Relaxed structures from a DFT study of an adlayer of C6H6 on Si-terminated tetragonal WSi2(112)

They can include metastable forms and reference structures, such as a clean host or a free molecule. Learned potentials proposed many of the starting structures, and made any amorphous part.

A slab (C24H24Si80W32), relaxed in rev-vdW-DF2 with the first 64 atoms held:
160
Lattice="12.8777 0 0 -0.055 12.8776 0 0 0 27.5" pbc="T T F"
Si 3.079 3.092 6
Si 9.518 3.092 6
Si 6.285 6.311 6
Si 12.723 6.311 6
Si 3.051 9.531 6
Si 9.49 9.531 6
Si 6.257 12.75 6
Si 12.696 12.75 6
Si 5.51 2.3 6.67
Si 11.949 2.3 6.67
Si 2.277 5.519 6.67
Si 8.715 5.519 6.67
Si 5.482 8.739 6.67
Si 11.921 8.739 6.67
Si 2.249 11.958 6.67
Si 8.688 11.958 6.67
W 1.479 1.485 7.322
W 7.918 1.485 7.322
W 4.685 4.705 7.322
W 11.123 4.705 7.322
W 1.451 7.924 7.322
W 7.89 7.924 7.322
W 4.657 11.144 7.322
W 11.096 11.144 7.322
Si 3.887 0.671 7.973
Si 10.326 0.671 7.973
Si 0.654 3.89 7.973
Si 7.093 3.89 7.973
Si 3.86 7.109 7.973
Si 10.299 7.109 7.973
Si 0.626 10.329 7.973
Si 7.065 10.329 7.973
Si 3.085 3.098 8.643
Si 9.524 3.098 8.643
Si 6.29 6.317 8.643
Si 12.729 6.317 8.643
Si 3.057 9.537 8.643
Si 9.496 9.537 8.643
Si 6.263 12.756 8.643
Si 12.702 12.756 8.643
W 5.493 2.283 9.294
W 11.932 2.283 9.294
W 2.26 5.503 9.294
W 8.699 5.503 9.294
W 5.465 8.722 9.294
W 11.904 8.722 9.294
W 2.232 11.941 9.294
W 8.671 11.941 9.294
Si 1.462 1.469 9.946
Si 7.901 1.469 9.946
Si 4.668 4.688 9.946
Si 11.107 4.688 9.946
Si 1.435 7.907 9.946
Si 7.874 7.907 9.946
Si 4.64 11.127 9.946
Si 11.079 11.127 9.946
Si 3.893 0.676 10.616
Si 10.332 0.676 10.616
Si 0.66 3.896 10.616
Si 7.099 3.896 10.616
Si 3.866 7.115 10.616
Si 10.304 7.115 10.616
Si 0.632 10.335 10.616
Si 7.071 10.335 10.616
W 6.289 6.316 11.241
W 12.728 6.316 11.241
W 6.262 12.755 11.241
W 12.7 12.755 11.241
W 3.086 3.1 11.268
W 9.525 3.1 11.268
W 3.059 9.538 11.268
W 9.498 9.538 11.268
Si 5.498 2.308 11.894
Si 11.937 2.308 11.894
Si 2.285 5.508 11.894
Si 8.724 5.508 11.894
Si 5.471 8.747 11.894
Si 11.909 8.747 11.894
Si 2.257 11.947 11.894
Si 8.696 11.947 11.894
Si 1.45 1.456 12.771
Si 7.889 1.456 12.771
Si 4.652 4.671 12.775
Si 11.09 4.671 12.776
Si 1.423 7.895 12.771
Si 7.861 7.895 12.771
Si 4.624 11.11 12.776
Si 11.063 11.11 12.776
W 3.912 0.691 13.151
W 10.351 0.691 13.151
W 0.675 3.914 13.151
W 7.114 3.914 13.151
W 3.884 7.13 13.151
W 10.323 7.13 13.151
W 0.647 10.353 13.151
W 7.086 10.353 13.151
Si 6.208 6.234 13.84
Si 12.647 6.234 13.84
Si 6.181 12.673 13.84
Si 12.619 12.673 13.84
Si 3.041 3.054 13.903
Si 9.48 3.054 13.903
Si 3.014 9.493 13.903
Si 9.452 9.493 13.903
Si 5.723 2.207 14.505
Si 12.162 2.207 14.505
Si 2.184 5.731 14.504
Si 8.623 5.73 14.505
Si 5.696 8.646 14.505
Si 12.134 8.646 14.505
Si 2.156 12.169 14.505
Si 8.595 12.169 14.505
C 6.095 1.747 16.453
C 12.534 1.747 16.453
C 1.724 6.099 16.452
C 8.163 6.098 16.452
C 6.067 8.185 16.453
C 12.506 8.186 16.453
C 1.697 12.537 16.452
C 8.135 12.537 16.452
C 5.795 0.311 16.662
C 12.233 0.312 16.662
C 2.048 1.098 16.694
C 8.487 1.098 16.694
C 1.093 2.05 16.694
C 7.532 2.05 16.694
C 0.29 5.793 16.662
C 6.729 5.792 16.662
C 5.767 6.75 16.662
C 12.206 6.75 16.662
C 2.021 7.537 16.694
C 8.46 7.537 16.694
C 1.065 8.489 16.694
C 7.504 8.488 16.694
C 0.263 12.231 16.662
C 6.702 12.231 16.662
H 4.752 0.011 16.787
H 11.191 0.012 16.787
H -0.005 4.749 16.786
H 6.433 4.748 16.786
H 4.725 6.45 16.786
H 11.163 6.45 16.787
H -0.033 11.187 16.787
H 6.406 11.187 16.786
H 3.087 1.388 16.862
H 9.526 1.388 16.862
H 1.379 3.09 16.862
H 7.817 3.09 16.862
H 3.06 7.827 16.862
H 9.499 7.827 16.862
H 1.351 9.529 16.862
H 7.79 9.528 16.862
H 5.42 2.409 17.023
H 11.859 2.409 17.023
H 2.39 5.426 17.022
H 8.828 5.426 17.022
H 5.393 8.848 17.023
H 11.831 8.848 17.024
H 2.362 11.865 17.022
H 8.801 11.865 17.022

A slab (C24H24Si80W32), relaxed in rev-vdW-DF2 with the first 64 atoms held:
160
Lattice="12.8777 0 0 -0.055 12.8776 0 0 0 27.5" pbc="T T F"
Si 3.079 3.092 6
Si 9.518 3.092 6
Si 6.285 6.311 6
Si 12.723 6.311 6
Si 3.051 9.531 6
Si 9.49 9.531 6
Si 6.257 12.75 6
Si 12.696 12.75 6
Si 5.51 2.3 6.67
Si 11.949 2.3 6.67
Si 2.277 5.519 6.67
Si 8.715 5.519 6.67
Si 5.482 8.739 6.67
Si 11.921 8.739 6.67
Si 2.249 11.958 6.67
Si 8.688 11.958 6.67
W 1.479 1.485 7.322
W 7.918 1.485 7.322
W 4.685 4.705 7.322
W 11.123 4.705 7.322
W 1.451 7.924 7.322
W 7.89 7.924 7.322
W 4.657 11.144 7.322
W 11.096 11.144 7.322
Si 3.887 0.671 7.973
Si 10.326 0.671 7.973
Si 0.654 3.89 7.973
Si 7.093 3.89 7.973
Si 3.86 7.109 7.973
Si 10.299 7.109 7.973
Si 0.626 10.329 7.973
Si 7.065 10.329 7.973
Si 3.085 3.098 8.643
Si 9.524 3.098 8.643
Si 6.29 6.317 8.643
Si 12.729 6.317 8.643
Si 3.057 9.537 8.643
Si 9.496 9.537 8.643
Si 6.263 12.756 8.643
Si 12.702 12.756 8.643
W 5.493 2.283 9.294
W 11.932 2.283 9.294
W 2.26 5.503 9.294
W 8.699 5.503 9.294
W 5.465 8.722 9.294
W 11.904 8.722 9.294
W 2.232 11.941 9.294
W 8.671 11.941 9.294
Si 1.462 1.469 9.946
Si 7.901 1.469 9.946
Si 4.668 4.688 9.946
Si 11.107 4.688 9.946
Si 1.435 7.907 9.946
Si 7.874 7.907 9.946
Si 4.64 11.127 9.946
Si 11.079 11.127 9.946
Si 3.893 0.676 10.616
Si 10.332 0.676 10.616
Si 0.66 3.896 10.616
Si 7.099 3.896 10.616
Si 3.866 7.115 10.616
Si 10.304 7.115 10.616
Si 0.632 10.335 10.616
Si 7.071 10.335 10.616
W 6.258 12.745 11.247
W 12.697 12.745 11.247
W 3.085 3.1 11.267
W 9.524 3.1 11.267
W 6.282 6.314 11.255
W 12.72 6.314 11.254
W 3.05 9.53 11.279
W 9.489 9.53 11.279
Si 5.5 2.302 11.883
Si 11.939 2.302 11.883
Si 2.267 5.529 11.873
Si 8.706 5.529 11.872
Si 5.499 8.725 11.864
Si 11.938 8.725 11.865
Si 2.244 11.951 11.885
Si 8.683 11.951 11.885
Si 4.606 11.129 12.722
Si 11.045 11.128 12.723
Si 1.445 1.463 12.751
Si 7.884 1.464 12.751
Si 4.678 4.676 12.781
Si 11.117 4.677 12.782
Si 1.424 7.894 12.808
Si 7.863 7.895 12.807
W 3.909 0.691 13.149
W 10.348 0.691 13.148
W 0.686 3.903 13.173
W 7.124 3.903 13.173
W 3.893 7.137 13.18
W 10.332 7.137 13.18
W 0.649 10.371 13.184
W 7.088 10.371 13.183
Si 6.168 12.687 13.844
Si 12.607 12.688 13.844
Si 3.087 3.023 13.9
Si 9.526 3.025 13.9
Si 6.264 6.293 13.875
Si 12.703 6.293 13.873
Si 2.98 9.548 13.911
Si 9.42 9.549 13.911
Si 2.415 5.446 14.338
Si 8.848 5.452 14.337
Si 5.357 8.976 14.331
Si 11.797 8.973 14.334
Si 5.715 2.2 14.501
Si 12.152 2.201 14.501
Si 2.116 12.285 14.519
Si 8.555 12.286 14.519
C 6.045 1.775 16.454
C 12.482 1.772 16.454
C 1.687 12.622 16.469
C 8.128 12.625 16.469
C 5.775 0.332 16.678
C 12.212 0.329 16.676
C 2.008 1.19 16.719
C 8.449 1.194 16.718
C 1.029 2.117 16.717
C 7.469 2.12 16.716
C 0.264 12.274 16.691
C 6.706 12.278 16.693
H 4.738 0.013 16.801
H 11.174 0.01 16.797
H 0.006 11.22 16.818
H 6.45 11.223 16.821
H 3.04 1.5 16.896
H 9.481 1.504 16.894
H 1.277 3.169 16.884
H 7.717 3.173 16.882
H 5.344 2.424 17.007
H 11.781 2.42 17.009
H 7.215 6.338 17.022
H 0.832 6.413 16.957
H 2.375 11.96 17.025
H 8.817 11.965 17.024
H 11.893 4.734 17.23
C 6.217 6.731 17.23
C 12.693 6.739 17.191
H 0.332 8.837 17.202
H 6.853 8.796 17.16
H 5.302 4.78 17.343
C 11.674 5.798 17.347
C 6.013 8.113 17.303
C 12.41 8.103 17.321
C 5.144 5.858 17.412
C 10.375 6.217 17.64
C 11.107 8.522 17.617
C 4.733 8.618 17.567
H 4.576 9.698 17.633
C 3.868 6.363 17.674
H 10.889 9.587 17.727
H 9.582 5.477 17.772
H 3.034 5.675 17.827
C 10.091 7.579 17.779
C 3.662 7.743 17.754
H 9.076 7.902 18.018
H 2.665 8.135 17.967

A slab (C24H24Si80W32), relaxed in rev-vdW-DF2 with the first 64 atoms held:
160
Lattice="12.8777 0 0 -0.055 12.8776 0 0 0 27.5" pbc="T T F"
Si 3.079 3.092 6
Si 9.518 3.092 6
Si 6.285 6.311 6
Si 12.723 6.311 6
Si 3.051 9.531 6
Si 9.49 9.531 6
Si 6.257 12.75 6
Si 12.696 12.75 6
Si 5.51 2.3 6.67
Si 11.949 2.3 6.67
Si 2.277 5.519 6.67
Si 8.715 5.519 6.67
Si 5.482 8.739 6.67
Si 11.921 8.739 6.67
Si 2.249 11.958 6.67
Si 8.688 11.958 6.67
W 1.479 1.485 7.322
W 7.918 1.485 7.322
W 4.685 4.705 7.322
W 11.123 4.705 7.322
W 1.451 7.924 7.322
W 7.89 7.924 7.322
W 4.657 11.144 7.322
W 11.096 11.144 7.322
Si 3.887 0.671 7.973
Si 10.326 0.671 7.973
Si 0.654 3.89 7.973
Si 7.093 3.89 7.973
Si 3.86 7.109 7.973
Si 10.299 7.109 7.973
Si 0.626 10.329 7.973
Si 7.065 10.329 7.973
Si 3.085 3.098 8.643
Si 9.524 3.098 8.643
Si 6.29 6.317 8.643
Si 12.729 6.317 8.643
Si 3.057 9.537 8.643
Si 9.496 9.537 8.643
Si 6.263 12.756 8.643
Si 12.702 12.756 8.643
W 5.493 2.283 9.294
W 11.932 2.283 9.294
W 2.26 5.503 9.294
W 8.699 5.503 9.294
W 5.465 8.722 9.294
W 11.904 8.722 9.294
W 2.232 11.941 9.294
W 8.671 11.941 9.294
Si 1.462 1.469 9.946
Si 7.901 1.469 9.946
Si 4.668 4.688 9.946
Si 11.107 4.688 9.946
Si 1.435 7.907 9.946
Si 7.874 7.907 9.946
Si 4.64 11.127 9.946
Si 11.079 11.127 9.946
Si 3.893 0.676 10.616
Si 10.332 0.676 10.616
Si 0.66 3.896 10.616
Si 7.099 3.896 10.616
Si 3.866 7.115 10.616
Si 10.304 7.115 10.616
Si 0.632 10.335 10.616
Si 7.071 10.335 10.616
W 6.287 6.313 11.244
W 12.726 6.313 11.244
W 3.076 3.109 11.258
W 9.515 3.109 11.258
W 3.06 9.536 11.269
W 9.499 9.536 11.269
W 6.272 12.753 11.257
W 12.711 12.753 11.257
Si 5.516 2.31 11.906
Si 11.954 2.31 11.906
Si 2.271 5.503 11.904
Si 8.71 5.503 11.904
Si 5.473 8.748 11.899
Si 11.912 8.748 11.899
Si 2.245 11.95 11.878
Si 8.684 11.95 11.878
Si 4.646 4.677 12.748
Si 11.085 4.677 12.748
Si 1.462 1.461 12.781
Si 7.901 1.462 12.781
Si 1.417 7.899 12.769
Si 7.856 7.899 12.769
Si 4.635 11.12 12.803
Si 11.074 11.12 12.803
W 3.911 0.689 13.076
W 10.35 0.689 13.076
W 0.66 3.909 13.183
W 7.099 3.909 13.183
W 3.881 7.133 13.154
W 10.32 7.133 13.154
W 0.653 10.352 13.169
W 7.092 10.352 13.169
Si 6.192 6.234 13.849
Si 12.631 6.234 13.849
Si 3.023 3.038 13.886
Si 9.462 3.039 13.886
Si 3.034 9.498 13.905
Si 9.473 9.498 13.905
Si 6.207 12.718 13.877
Si 12.646 12.718 13.877
Si 2.154 5.79 14.517
Si 8.593 5.79 14.517
Si 5.697 8.648 14.517
Si 12.136 8.648 14.517
Si 2.361 12.042 14.469
Si 8.8 12.042 14.469
Si 5.43 2.28 14.557
Si 11.869 2.28 14.557
C 2.732 12.514 16.411
C 9.171 12.514 16.411
C 4.918 1.722 16.48
C 11.358 1.721 16.48
C 1.727 6.158 16.468
C 8.166 6.158 16.468
C 6.032 8.19 16.465
C 12.471 8.19 16.465
C 2.503 1.082 16.627
C 8.942 1.082 16.627
C 5.186 0.268 16.684
C 11.625 0.267 16.684
C 3.473 2.026 16.671
C 9.912 2.026 16.671
C 0.305 5.813 16.689
C 6.743 5.813 16.69
C 5.759 6.748 16.68
C 12.198 6.748 16.679
C 1.997 7.603 16.71
C 8.436 7.603 16.709
C 1.019 8.531 16.716
C 7.458 8.532 16.715
C 4.164 12.199 16.663
C 10.603 12.198 16.663
H 1.462 1.388 16.756
H 7.901 1.389 16.756
H 0.046 4.758 16.818
H 6.485 4.758 16.818
H 4.722 6.431 16.806
H 11.161 6.43 16.806
H 4.435 11.151 16.822
H 10.873 11.15 16.822
H 3.194 3.063 16.88
H 9.634 3.064 16.88
H 3.031 7.911 16.878
H 9.47 7.911 16.878
H 1.268 9.583 16.883
H 7.707 9.583 16.883
H 6.157 12.84 16.908
H 12.596 12.84 16.908
H 2.413 5.499 17.028
H 8.852 5.5 17.028
H 5.339 8.84 17.027
H 11.777 8.84 17.027
H 2.053 11.866 16.993
H 8.492 11.866 16.993
H 5.555 2.347 17.129
H 11.995 2.347 17.129

A slab (C24H24Si80W32), relaxed in rev-vdW-DF2 with the first 64 atoms held:
160
Lattice="12.8777 0 0 -0.055 12.8776 0 0 0 27.5" pbc="T T F"
Si 3.079 3.092 6
Si 9.518 3.092 6
Si 6.285 6.311 6
Si 12.723 6.311 6
Si 3.051 9.531 6
Si 9.49 9.531 6
Si 6.257 12.75 6
Si 12.696 12.75 6
Si 5.51 2.3 6.67
Si 11.949 2.3 6.67
Si 2.277 5.519 6.67
Si 8.715 5.519 6.67
Si 5.482 8.739 6.67
Si 11.921 8.739 6.67
Si 2.249 11.958 6.67
Si 8.688 11.958 6.67
W 1.479 1.485 7.322
W 7.918 1.485 7.322
W 4.685 4.705 7.322
W 11.123 4.705 7.322
W 1.451 7.924 7.322
W 7.89 7.924 7.322
W 4.657 11.144 7.322
W 11.096 11.144 7.322
Si 3.887 0.671 7.973
Si 10.326 0.671 7.973
Si 0.654 3.89 7.973
Si 7.093 3.89 7.973
Si 3.86 7.109 7.973
Si 10.299 7.109 7.973
Si 0.626 10.329 7.973
Si 7.065 10.329 7.973
Si 3.085 3.098 8.643
Si 9.524 3.098 8.643
Si 6.29 6.317 8.643
Si 12.729 6.317 8.643
Si 3.057 9.537 8.643
Si 9.496 9.537 8.643
Si 6.263 12.756 8.643
Si 12.702 12.756 8.643
W 5.493 2.283 9.294
W 11.932 2.283 9.294
W 2.26 5.503 9.294
W 8.699 5.503 9.294
W 5.465 8.722 9.294
W 11.904 8.722 9.294
W 2.232 11.941 9.294
W 8.671 11.941 9.294
Si 1.462 1.469 9.946
Si 7.901 1.469 9.946
Si 4.668 4.688 9.946
Si 11.107 4.688 9.946
Si 1.435 7.907 9.946
Si 7.874 7.907 9.946
Si 4.64 11.127 9.946
Si 11.079 11.127 9.946
Si 3.893 0.676 10.616
Si 10.332 0.676 10.616
Si 0.66 3.896 10.616
Si 7.099 3.896 10.616
Si 3.866 7.115 10.616
Si 10.304 7.115 10.616
Si 0.632 10.335 10.616
Si 7.071 10.335 10.616
W 6.287 6.312 11.246
W 12.726 6.306 11.247
W 3.072 3.109 11.261
W 9.52 3.093 11.277
W 3.059 9.536 11.273
W 9.497 9.538 11.265
W 6.273 12.751 11.252
W 12.694 12.757 11.273
Si 5.517 2.308 11.9
Si 11.962 2.292 11.871
Si 2.279 5.508 11.889
Si 8.704 5.504 11.898
Si 5.469 8.742 11.89
Si 11.915 8.744 11.892
Si 2.243 11.954 11.874
Si 8.681 11.959 11.86
Si 4.646 4.679 12.74
Si 11.077 4.689 12.726
Si 1.465 1.452 12.806
Si 7.897 1.47 12.772
Si 1.422 7.901 12.759
Si 7.854 7.898 12.76
Si 4.635 11.119 12.802
Si 11.092 11.112 12.78
W 3.912 0.687 13.07
W 10.32 7.129 13.15
W 10.357 0.697 13.184
W 0.681 3.926 13.192
W 7.094 3.911 13.184
W 3.881 7.132 13.153
W 0.657 10.343 13.167
W 7.092 10.346 13.178
Si 12.638 6.251 13.844
Si 3.046 3.045 13.881
Si 9.434 3.103 13.91
Si 6.191 6.229 13.852
Si 3.033 9.496 13.911
Si 9.504 9.464 13.896
Si 6.188 12.743 13.865
Si 12.689 12.703 13.898
Si 11.851 2.491 14.331
Si 8.784 11.914 14.307
Si 2.157 5.818 14.521
Si 8.585 5.816 14.515
Si 5.681 8.636 14.505
Si 12.15 8.64 14.513
Si 2.402 12.005 14.462
Si 5.409 2.305 14.552
C 2.79 12.465 16.404
C 4.908 1.732 16.476
C 1.722 6.165 16.47
C 8.165 6.164 16.468
C 6.031 8.199 16.455
C 12.466 8.196 16.466
C 2.514 1.02 16.627
C 4.232 12.19 16.642
C 5.224 0.289 16.666
H 1.46 1.286 16.744
C 3.454 1.993 16.669
C 0.299 5.819 16.693
C 6.741 5.822 16.693
C 5.758 6.758 16.678
C 12.193 6.754 16.683
C 1.992 7.609 16.721
C 8.435 7.61 16.707
C 1.014 8.537 16.726
C 7.458 8.54 16.704
H 0.04 4.764 16.818
H 6.482 4.768 16.826
H 4.721 6.441 16.806
H 11.155 6.437 16.807
H 4.537 11.148 16.782
H 6.264 0.019 16.862
H 3.144 3.023 16.874
H 3.025 7.917 16.895
H 9.47 7.918 16.874
H 1.262 9.588 16.898
H 7.709 9.592 16.86
H 2.408 5.504 17.029
H 8.852 5.504 17.024
H 11.77 8.85 17.019
H 5.34 8.851 17.016
H 2.135 11.789 16.982
H 5.529 2.377 17.12
C 8.968 1.048 17.506
C 11.374 1.288 17.483
H 7.973 1.499 17.523
C 10.1 1.862 17.5
H 12.258 1.929 17.503
H 9.992 2.95 17.516
H 10.438 10.873 17.459
H 8.173 11.894 17.523
C 10.332 11.96 17.47
H 12.459 12.326 17.452
C 9.056 12.536 17.49
C 11.463 12.775 17.465

A slab (C30H30Si80W32), relaxed in rev-vdW-DF2 with the first 64 atoms held:
172
Lattice="12.8777 0 0 -0.055 12.8776 0 0 0 27.5" pbc="T T F"
Si 3.079 3.092 6
Si 9.518 3.092 6
Si 6.285 6.311 6
Si 12.723 6.311 6
Si 3.051 9.531 6
Si 9.49 9.531 6
Si 6.257 12.75 6
Si 12.696 12.75 6
Si 5.51 2.3 6.67
Si 11.949 2.3 6.67
Si 2.277 5.519 6.67
Si 8.715 5.519 6.67
Si 5.482 8.739 6.67
Si 11.921 8.739 6.67
Si 2.249 11.958 6.67
Si 8.688 11.958 6.67
W 1.479 1.485 7.322
W 7.918 1.485 7.322
W 4.685 4.705 7.322
W 11.123 4.705 7.322
W 1.451 7.924 7.322
W 7.89 7.924 7.322
W 4.657 11.144 7.322
W 11.096 11.144 7.322
Si 3.887 0.671 7.973
Si 10.326 0.671 7.973
Si 0.654 3.89 7.973
Si 7.093 3.89 7.973
Si 3.86 7.109 7.973
Si 10.299 7.109 7.973
Si 0.626 10.329 7.973
Si 7.065 10.329 7.973
Si 3.085 3.098 8.643
Si 9.524 3.098 8.643
Si 6.29 6.317 8.643
Si 12.729 6.317 8.643
Si 3.057 9.537 8.643
Si 9.496 9.537 8.643
Si 6.263 12.756 8.643
Si 12.702 12.756 8.643
W 5.493 2.283 9.294
W 11.932 2.283 9.294
W 2.26 5.503 9.294
W 8.699 5.503 9.294
W 5.465 8.722 9.294
W 11.904 8.722 9.294
W 2.232 11.941 9.294
W 8.671 11.941 9.294
Si 1.462 1.469 9.946
Si 7.901 1.469 9.946
Si 4.668 4.688 9.946
Si 11.107 4.688 9.946
Si 1.435 7.907 9.946
Si 7.874 7.907 9.946
Si 4.64 11.127 9.946
Si 11.079 11.127 9.946
Si 3.893 0.676 10.616
Si 10.332 0.676 10.616
Si 0.66 3.896 10.616
Si 7.099 3.896 10.616
Si 3.866 7.115 10.616
Si 10.304 7.115 10.616
Si 0.632 10.335 10.616
Si 7.071 10.335 10.616
W 12.728 6.316 11.242
W 12.691 12.754 11.238
W 3.095 3.099 11.259
W 9.508 3.102 11.253
W 6.292 6.291 11.269
W 3.052 9.536 11.27
W 9.505 9.536 11.266
W 6.27 12.779 11.312
Si 5.532 2.291 11.933
Si 11.946 2.317 11.88
Si 2.285 5.51 11.893
Si 8.712 5.494 11.93
Si 5.455 8.742 11.901
Si 11.914 8.742 11.889
Si 2.246 11.936 11.898
Si 8.669 11.969 11.909
Si 1.438 1.44 12.743
Si 7.922 1.486 12.713
Si 7.855 7.919 12.727
Si 4.626 11.112 12.727
Si 11.086 11.106 12.704
Si 4.657 4.669 12.76
Si 11.087 4.708 12.761
Si 1.413 7.896 12.761
W 3.888 0.68 13.146
W 10.367 0.692 13.14
W 0.657 3.929 13.136
W 10.329 7.16 13.149
W 7.081 10.34 13.105
W 3.88 7.127 13.156
W 0.639 10.355 13.151
W 7.171 3.917 13.33
Si 9.576 3.058 13.825
Si 12.611 12.677 13.844
Si 2.898 3.104 13.875
Si 12.631 6.25 13.85
Si 6.17 6.262 13.893
Si 3.003 9.491 13.898
Si 9.458 9.499 13.902
Si 6.057 12.538 14.053
Si 5.099 2.535 14.439
Si 12.135 2.252 14.491
Si 2.124 5.834 14.523
Si 5.668 8.707 14.528
Si 12.108 8.685 14.511
Si 8.915 11.863 14.456
Si 2.112 12.204 14.516
Si 8.524 6.057 14.569
H 7.496 2.178 15.281
C 7.236 3.198 15.606
C 6.662 12.724 15.898
H 5.296 4.162 16.037
H 7.606 10.857 15.994
H 6.923 0.912 16.097
C 5.776 3.161 16.112
C 7.943 11.913 16.106
C 12.515 1.814 16.438
H 9.271 3.711 16.422
C 1.672 6.152 16.472
C 8.152 6.476 16.525
C 12.46 8.236 16.459
C 5.939 8.385 16.517
C 1.617 12.55 16.457
C 12.172 0.393 16.653
C 2.009 1.1 16.694
C 1.083 2.082 16.679
C 8.25 3.408 16.686
C 0.237 5.844 16.683
C 12.154 6.803 16.677
C 1.972 7.59 16.72
C 1.016 8.542 16.712
C 0.171 12.282 16.65
H 4.578 12.312 16.662
H 11.115 0.141 16.762
H 1.397 3.115 16.84
H 12.822 4.8 16.816
H 11.108 6.512 16.8
C 5.727 6.951 16.815
C 8.367 7.92 16.811
H 12.723 11.246 16.772
H 3.06 1.348 16.857
C 6.765 6.086 16.863
H 3.01 7.877 16.895
C 7.328 8.776 16.882
H 1.299 9.582 16.882
C 5.644 12.281 16.909
H 11.851 2.495 16.999
H 2.341 5.477 17.033
H 4.72 6.595 17.046
H 11.779 8.903 17.016
H 5.19 9.042 16.99
H 2.257 11.862 17.037
H 8.885 5.851 17.06
H 9.368 8.254 17.097
H 6.595 5.072 17.2
H 7.485 9.765 17.303
C 5.596 2.655 17.5
C 8.422 12.059 17.513
H 9.486 12.054 17.765
H 4.595 2.389 17.852
C 7.97 3.068 17.965
C 6.071 11.963 18.155
C 6.643 2.62 18.356
C 7.483 12.04 18.493
H 8.748 3.126 18.731
H 5.352 11.698 18.935
H 6.492 2.28 19.384
H 7.777 12.051 19.545

A slab (C30H30Si80W32), relaxed in rev-vdW-DF2 with the first 64 atoms held:
172
Lattice="12.8777 0 0 -0.055 12.8776 0 0 0 27.5" pbc="T T F"
Si 3.079 3.092 6
Si 9.518 3.092 6
Si 6.285 6.311 6
Si 12.723 6.311 6
Si 3.051 9.531 6
Si 9.49 9.531 6
Si 6.257 12.75 6
Si 12.696 12.75 6
Si 5.51 2.3 6.67
Si 11.949 2.3 6.67
Si 2.277 5.519 6.67
Si 8.715 5.519 6.67
Si 5.482 8.739 6.67
Si 11.921 8.739 6.67
Si 2.249 11.958 6.67
Si 8.688 11.958 6.67
W 1.479 1.485 7.322
W 7.918 1.485 7.322
W 4.685 4.705 7.322
W 11.123 4.705 7.322
W 1.451 7.924 7.322
W 7.89 7.924 7.322
W 4.657 11.144 7.322
W 11.096 11.144 7.322
Si 3.887 0.671 7.973
Si 10.326 0.671 7.973
Si 0.654 3.89 7.973
Si 7.093 3.89 7.973
Si 3.86 7.109 7.973
Si 10.299 7.109 7.973
Si 0.626 10.329 7.973
Si 7.065 10.329 7.973
Si 3.085 3.098 8.643
Si 9.524 3.098 8.643
Si 6.29 6.317 8.643
Si 12.729 6.317 8.643
Si 3.057 9.537 8.643
Si 9.496 9.537 8.643
Si 6.263 12.756 8.643
Si 12.702 12.756 8.643
W 5.493 2.283 9.294
W 11.932 2.283 9.294
W 2.26 5.503 9.294
W 8.699 5.503 9.294
W 5.465 8.722 9.294
W 11.904 8.722 9.294
W 2.232 11.941 9.294
W 8.671 11.941 9.294
Si 1.462 1.469 9.946
Si 7.901 1.469 9.946
Si 4.668 4.688 9.946
Si 11.107 4.688 9.946
Si 1.435 7.907 9.946
Si 7.874 7.907 9.946
Si 4.64 11.127 9.946
Si 11.079 11.127 9.946
Si 3.893 0.676 10.616
Si 10.332 0.676 10.616
Si 0.66 3.896 10.616
Si 7.099 3.896 10.616
Si 3.866 7.115 10.616
Si 10.304 7.115 10.616
Si 0.632 10.335 10.616
Si 7.071 10.335 10.616
W 6.283 6.321 11.239
W 12.729 6.309 11.241
W 6.258 12.751 11.214
W 3.079 3.093 11.274
W 9.536 3.116 11.318
W 3.056 9.535 11.262
W 9.496 9.54 11.266
W 12.703 12.757 11.255
Si 5.506 2.302 11.903
Si 2.278 5.502 11.894
Si 8.723 5.496 11.942
Si 5.473 8.747 11.883
Si 11.907 8.754 11.893
Si 2.245 11.954 11.885
Si 8.702 11.958 11.907
Si 11.932 2.3 12.034
Si 11.142 4.717 12.642
Si 1.469 1.455 12.749
Si 7.873 1.455 12.689
Si 4.647 4.669 12.749
Si 7.842 7.917 12.731
Si 4.625 11.108 12.747
Si 1.408 7.888 12.764
Si 11.082 11.119 12.829
W 3.916 0.672 13.12
W 3.881 7.141 13.137
W 10.326 7.164 13.143
W 0.656 10.342 13.134
W 7.077 10.357 13.125
W 10.313 0.683 13.164
W 0.712 3.914 13.202
W 7.096 3.908 13.159
Si 6.142 6.241 13.845
Si 6.186 12.682 13.792
Si 3.066 3.012 13.898
Si 12.61 6.203 13.87
Si 3.018 9.488 13.895
Si 9.424 9.519 13.892
Si 12.636 12.718 13.87
Si 9.338 2.922 14.007
Si 5.694 2.178 14.531
Si 2.189 5.783 14.475
Si 8.451 6.113 14.523
Si 12.198 8.616 14.505
Si 5.558 8.768 14.496
Si 2.295 11.947 14.482
Si 8.542 12.227 14.533
Si 12.536 2.372 15.044
H 10.358 4.714 15.419
C 9.992 3.689 15.668
H 4.446 12.451 16.049
H 7.859 3.813 16.244
H 6.21 10.882 16.157
C 11.113 2.884 16.27
C 6.454 11.924 16.335
C 5.441 12.823 16.265
C 5.707 1.4 16.432
C 1.795 6.131 16.414
H 10.691 1.871 16.471
C 8.087 6.55 16.45
C 12.547 8.178 16.468
C 5.862 8.426 16.489
C 2.022 11.907 16.485
C 7.868 12.326 16.467
C 0.442 1.376 16.619
C 8.869 3.769 16.649
C 0.371 5.806 16.605
C 12.262 6.738 16.642
C 0.548 11.791 16.647
C 12.72 0.023 16.691
H 0.106 4.756 16.669
C 6.702 6.115 16.746
C 5.663 6.981 16.743
C 2.071 7.554 16.722
C 8.29 7.988 16.724
H 0.071 10.813 16.656
H 11.226 6.413 16.775
C 1.096 8.481 16.758
C 7.256 8.842 16.808
H 2.57 11.017 16.831
H 11.579 12.818 16.798
H 4.849 1.904 16.905
H 6.508 5.057 16.935
H 2.463 5.433 16.95
H 4.654 6.604 16.912
H 3.093 7.858 16.95
C 1.862 1.412 17.026
H 8.833 5.955 16.988
H 9.304 8.331 16.95
H 11.85 8.824 17.03
H 5.106 9.053 16.993
H 1.363 9.495 17.035
H 8.495 11.578 16.98
C 2.586 0.287 17.096
C 8.023 0.786 17.1
C 6.982 1.646 17.13
H 7.442 9.861 17.131
H 12.807 1.966 17.383
H 2.245 2.35 17.442
H 3.55 0.278 17.599
H 8.95 1.047 17.616
C 11.461 3.468 17.632
H 7.057 2.562 17.707
H 12.482 3.507 18.017
C 9.111 3.87 17.975
C 10.473 3.903 18.444
H 8.292 3.993 18.69
H 10.7 4.267 19.448
